Relaxed surfaces of ZrN (P63/mmc)

Miller indices refer to the conventional cell with roughly a = 3.2 Å, c = 10.9 Å. A slab's termination, or an adsorbate's site, needn't be the most stable one. Unless it was free, the lattice is the bulk crystal's, which may come from another functional.

A (11-20) slab with C added as an adsorbate (1 C, 20 N and 20 Zr atoms), relaxed in RPBE with the first 24 atoms held:
41
Lattice="5.6067 0 0 0 10.8685 0 0 0 21.474" pbc="T T F"
Zr 3.319 2.717 6.332
Zr 2.288 8.151 6.332
Zr 0 0 6.36
N 1.796 1.268 6.365
N 1.796 4.167 6.365
Zr 0 5.434 6.36
N 3.811 6.702 6.365
N 3.811 9.601 6.365
Zr 2.803 0 7.837
N 4.634 1.294 7.771
Zr 0.822 2.717 7.848
N 4.634 4.14 7.771
Zr 2.803 5.434 7.837
N 0.973 6.728 7.771
Zr 4.784 8.151 7.848
N 0.973 9.575 7.771
Zr 0 0 9.487
N 1.794 1.308 9.487
Zr 3.627 2.717 9.487
N 1.794 4.126 9.487
Zr 0 5.434 9.487
N 3.812 6.743 9.487
Zr 1.98 8.151 9.487
N 3.812 9.56 9.487
N 4.582 1.302 11.105
Zr 0.806 2.732 11.147
Zr 4.784 8.174 11.142
N 4.619 4.163 11.178
Zr 2.769 5.449 11.173
N 0.939 6.716 11.233
N 1.009 9.535 11.163
Zr 2.763 10.854 11.155
N 1.785 1.288 12.485
N 1.746 4.231 12.588
N 3.8 6.725 12.594
Zr 2.285 8.19 12.631
N 3.793 9.625 12.595
Zr 3.416 2.681 12.653
Zr 5.572 5.342 12.665
Zr 5.483 0.374 12.938
C 4.949 2.149 13.894

A (11-20) slab with C added as an adsorbate (1 C, 20 N and 20 Zr atoms), relaxed in RPBE with the first 24 atoms held:
41
Lattice="5.6067 0 0 0 10.8685 0 0 0 21.474" pbc="T T F"
Zr 3.319 2.717 6.332
Zr 2.288 8.151 6.332
Zr 0 0 6.36
N 1.796 1.268 6.365
N 1.796 4.167 6.365
Zr 0 5.434 6.36
N 3.811 6.702 6.365
N 3.811 9.601 6.365
Zr 2.803 0 7.837
N 4.634 1.294 7.771
Zr 0.822 2.717 7.848
N 4.634 4.14 7.771
Zr 2.803 5.434 7.837
N 0.973 6.728 7.771
Zr 4.784 8.151 7.848
N 0.973 9.575 7.771
Zr 0 0 9.487
N 1.794 1.308 9.487
Zr 3.627 2.717 9.487
N 1.794 4.126 9.487
Zr 0 5.434 9.487
N 3.812 6.743 9.487
Zr 1.98 8.151 9.487
N 3.812 9.56 9.487
N 4.584 1.257 11.088
Zr 0.85 2.746 11.103
Zr 4.754 8.138 11.104
N 4.682 4.13 11.152
Zr 2.844 5.411 11.172
N 0.984 6.705 11.173
N 0.96 9.55 11.181
Zr 2.651 0.139 11.274
N 1.903 4.203 12.591
Zr 0.085 5.383 12.643
N 3.837 6.717 12.593
Zr 2.233 8.105 12.603
N 3.698 9.587 12.569
Zr 5.419 10.792 12.618
Zr 3.751 2.741 12.66
N 1.461 1.459 12.941
C 0.286 2.039 13.316

A (11-20) slab with C added as an adsorbate (1 C, 20 N and 20 Zr atoms), relaxed in RPBE with the first 24 atoms held:
41
Lattice="5.6067 0 0 0 10.8685 0 0 0 21.474" pbc="T T F"
Zr 3.319 2.717 6.332
Zr 2.288 8.151 6.332
Zr 0 0 6.36
N 1.796 1.268 6.365
N 1.796 4.167 6.365
Zr 0 5.434 6.36
N 3.811 6.702 6.365
N 3.811 9.601 6.365
Zr 2.803 0 7.837
N 4.634 1.294 7.771
Zr 0.822 2.717 7.848
N 4.634 4.14 7.771
Zr 2.803 5.434 7.837
N 0.973 6.728 7.771
Zr 4.784 8.151 7.848
N 0.973 9.575 7.771
Zr 0 0 9.487
N 1.794 1.308 9.487
Zr 3.627 2.717 9.487
N 1.794 4.126 9.487
Zr 0 5.434 9.487
N 3.812 6.743 9.487
Zr 1.98 8.151 9.487
N 3.812 9.56 9.487
N 1.023 6.725 11.119
Zr 4.809 8.151 11.078
N 1.023 9.578 11.119
Zr 2.839 0.066 11.153
N 4.625 1.311 11.208
Zr 0.791 2.717 11.17
N 4.625 4.123 11.208
Zr 2.839 5.369 11.153
N 3.846 6.689 12.516
N 3.846 9.614 12.516
N 1.797 1.235 12.626
N 1.797 4.199 12.626
Zr 2.261 8.151 12.568
Zr 3.29 2.717 12.656
Zr 0.117 5.934 12.905
Zr 0.117 10.369 12.905
C 0.499 8.151 13.67

A (11-20) slab (20 N and 20 Zr atoms), relaxed in RPBE with the first 24 atoms held:
40
Lattice="5.6067 0 0 0 10.8685 0 0 0 21.474" pbc="T T F"
Zr 3.319 2.717 6.332
Zr 2.288 8.151 6.332
Zr 0 0 6.36
N 1.796 1.268 6.365
N 1.796 4.167 6.365
Zr 0 5.434 6.36
N 3.811 6.702 6.365
N 3.811 9.601 6.365
Zr 2.803 0 7.837
N 4.634 1.294 7.771
Zr 0.822 2.717 7.848
N 4.634 4.14 7.771
Zr 2.803 5.434 7.837
N 0.973 6.728 7.771
Zr 4.784 8.151 7.848
N 0.973 9.575 7.771
Zr 0 0 9.487
N 1.794 1.308 9.487
Zr 3.627 2.717 9.487
N 1.794 4.126 9.487
Zr 0 5.434 9.487
N 3.812 6.743 9.487
Zr 1.98 8.151 9.487
N 3.812 9.56 9.487
Zr 2.803 0.001 11.138
Zr 0.822 2.716 11.126
Zr 2.803 5.435 11.137
Zr 4.784 8.152 11.125
N 4.633 1.293 11.203
N 4.633 4.139 11.203
N 0.972 6.728 11.204
N 0.974 9.573 11.204
Zr 5.606 0 12.616
N 1.795 1.268 12.61
Zr 3.32 2.719 12.641
N 1.795 4.166 12.609
Zr 5.606 5.434 12.614
N 3.811 6.703 12.61
Zr 2.288 8.151 12.643
N 3.811 9.601 12.609
